Relaxed surfaces of AuGeTe (Pca21)

Miller indices refer to the conventional cell with roughly a = 6.6 Å, b = 6.6 Å, c = 6.6 Å. A slab's termination, or an adsorbate's site, needn't be the most stable one. Unless it was free, the lattice is the bulk crystal's, which may come from another functional.

A (010) slab (8 Au, 8 Ge and 8 Te atoms), relaxed in RPBE:
24
Lattice="6.6702 0 0 0 6.6335 0 0 0 25.9087" pbc="T T F"
Te 5.66 0.828 7.184
Te 2.325 2.489 7.184
Au 6.491 3.415 8.147
Au 3.156 6.535 8.147
Ge 4.009 4.091 8.652
Ge 0.674 5.86 8.652
Ge 4.472 0.881 10.409
Ge 1.137 2.436 10.409
Au 0.216 0.045 11.135
Au 3.551 3.272 11.135
Te 6.175 4.023 12.02
Te 2.839 5.928 12.02
Te 6.175 0.706 13.889
Te 2.839 2.611 13.889
Au 0.216 3.362 14.773
Au 3.551 6.589 14.773
Ge 4.472 4.197 15.5
Ge 1.137 5.753 15.5
Ge 4.009 0.774 17.257
Ge 0.674 2.543 17.257
Au 6.491 0.098 17.762
Au 3.156 3.218 17.762
Te 5.66 4.145 18.724
Te 2.325 5.806 18.724

A (010) slab with H added as an adsorbate (8 Au, 8 Ge, 1 H and 8 Te atoms), relaxed in RPBE with the first 16 atoms held:
25
Lattice="0 6.6335 0 -6.6702 0 0 0 0 25.9087" pbc="T T F"
Te -1.01 0.828 5.934
Te -4.345 2.489 5.934
Au -0.179 3.415 6.897
Au -3.515 6.535 6.897
Ge -2.661 4.091 7.402
Ge -5.996 5.86 7.402
Ge -2.198 0.881 9.159
Ge -5.533 2.436 9.159
Au -6.454 0.045 9.885
Au -3.119 3.272 9.885
Te -0.496 4.023 10.77
Te -3.831 5.928 10.77
Te -0.496 0.706 12.639
Te -3.831 2.611 12.639
Au -6.454 3.362 13.523
Au -3.119 6.589 13.523
Ge -2.226 4.188 14.234
Ge -5.551 5.771 14.248
Ge -2.379 0.711 16.014
Ge -6.174 2.42 15.967
H -4.466 2.699 16.216
Au -6.587 6.561 16.605
Au -2.917 3.338 16.686
Te -3.992 5.934 17.657
Te -0.555 4.063 17.827

A (010) slab with H added as an adsorbate (8 Au, 8 Ge, 1 H and 8 Te atoms), relaxed in RPBE with the first 16 atoms held:
25
Lattice="0 6.6335 0 -6.6702 0 0 0 0 25.9087" pbc="T T F"
Te -1.01 0.828 5.934
Te -4.345 2.489 5.934
Au -0.179 3.415 6.897
Au -3.515 6.535 6.897
Ge -2.661 4.091 7.402
Ge -5.996 5.86 7.402
Ge -2.198 0.881 9.159
Ge -5.533 2.436 9.159
Au -6.454 0.045 9.885
Au -3.119 3.272 9.885
Te -0.496 4.023 10.77
Te -3.831 5.928 10.77
Te -0.496 0.706 12.639
Te -3.831 2.611 12.639
Au -6.454 3.362 13.523
Au -3.119 6.589 13.523
Ge -5.537 5.75 14.228
Ge -2.242 4.146 14.294
Ge -5.745 2.403 15.907
Ge -2.491 0.601 16.019
Au -6.648 6.608 16.517
Au -3.299 3.073 16.561
H -0.622 5.016 17.385
Te -4.142 5.629 17.508
Te -0.8 3.292 17.9

A (010) slab with H added as an adsorbate (8 Au, 8 Ge, 1 H and 8 Te atoms), relaxed in RPBE with the first 16 atoms held:
25
Lattice="0 6.6335 0 -6.6702 0 0 0 0 25.9087" pbc="T T F"
Te -1.01 0.828 5.934
Te -4.345 2.489 5.934
Au -0.179 3.415 6.897
Au -3.515 6.535 6.897
Ge -2.661 4.091 7.402
Ge -5.996 5.86 7.402
Ge -2.198 0.881 9.159
Ge -5.533 2.436 9.159
Au -6.454 0.045 9.885
Au -3.119 3.272 9.885
Te -0.496 4.023 10.77
Te -3.831 5.928 10.77
Te -0.496 0.706 12.639
Te -3.831 2.611 12.639
Au -6.454 3.362 13.523
Au -3.119 6.589 13.523
Ge -2.212 4.193 14.242
Ge -5.562 5.78 14.257
Ge -5.898 2.571 15.949
Ge -2.695 0.84 16.021
Au -0.189 0.168 16.316
Au -3.45 3.312 16.557
Te -0.863 4.217 17.366
Te -4.185 5.847 17.841
H -2.844 6.031 18.876

A (010) slab with OH added as an adsorbate (8 Au, 8 Ge, 1 H, 1 O and 8 Te atoms), relaxed in RPBE with the first 16 atoms held:
26
Lattice="0 6.6335 0 -6.6702 0 0 0 0 25.9087" pbc="T T F"
Te -1.01 0.828 5.934
Te -4.345 2.489 5.934
Au -0.179 3.415 6.897
Au -3.515 6.535 6.897
Ge -2.661 4.091 7.402
Ge -5.996 5.86 7.402
Ge -2.198 0.881 9.159
Ge -5.533 2.436 9.159
Au -6.454 0.045 9.885
Au -3.119 3.272 9.885
Te -0.496 4.023 10.77
Te -3.831 5.928 10.77
Te -0.496 0.706 12.639
Te -3.831 2.611 12.639
Au -6.454 3.362 13.523
Au -3.119 6.589 13.523
Ge -2.095 4.268 14.028
Ge -5.508 5.637 14.178
Ge -3.784 0.792 16.071
Au -4.972 2.961 16.779
Te -2.427 3.945 16.778
Au -1.603 6.573 17.015
Te -5.658 5.654 17.115
Ge -0.502 2.1 17.6
O -0.511 2.363 19.416
H -1.243 1.884 19.841

A (010) slab with OH added as an adsorbate (8 Au, 8 Ge, 1 H, 1 O and 8 Te atoms), relaxed in RPBE with the first 16 atoms held:
26
Lattice="0 6.6335 0 -6.6702 0 0 0 0 25.9087" pbc="T T F"
Te -1.01 0.828 5.934
Te -4.345 2.489 5.934
Au -0.179 3.415 6.897
Au -3.515 6.535 6.897
Ge -2.661 4.091 7.402
Ge -5.996 5.86 7.402
Ge -2.198 0.881 9.159
Ge -5.533 2.436 9.159
Au -6.454 0.045 9.885
Au -3.119 3.272 9.885
Te -0.496 4.023 10.77
Te -3.831 5.928 10.77
Te -0.496 0.706 12.639
Te -3.831 2.611 12.639
Au -6.454 3.362 13.523
Au -3.119 6.589 13.523
Ge -2.19 4.194 14.148
Ge -5.571 5.796 14.278
Ge -6.205 2.42 15.963
Ge -2.315 0.207 16.055
O -4.342 2.578 16.292
Au -2.877 4.366 16.61
Au -6.485 6.557 16.705
H -4.146 1.953 17.025
Te -0.452 4.074 17.89
Te -4.057 6.372 18.157
